Relaxed surfaces of PaSn4 (P4/mmm)

Miller indices refer to the conventional cell with roughly a = 4.5 Å, c = 12.4 Å. A slab's termination, or an adsorbate's site, needn't be the most stable one. Unless it was free, the lattice is the bulk crystal's, which may come from another functional.

A (001) slab (2 Pa and 8 Sn atoms), relaxed in PBEsol:
10
Lattice="4.5027 0 0 0 4.5027 0 0 0 24.9654" pbc="T T F"
Sn 2.251 0 7.702
Sn 0 2.251 7.702
Sn 2.251 2.251 9.993
Pa 0 0 10.235
Sn 2.251 0 12.483
Sn 0 2.251 12.483
Pa 0 0 14.731
Sn 2.251 2.251 14.972
Sn 2.251 0 17.263
Sn 0 2.251 17.263
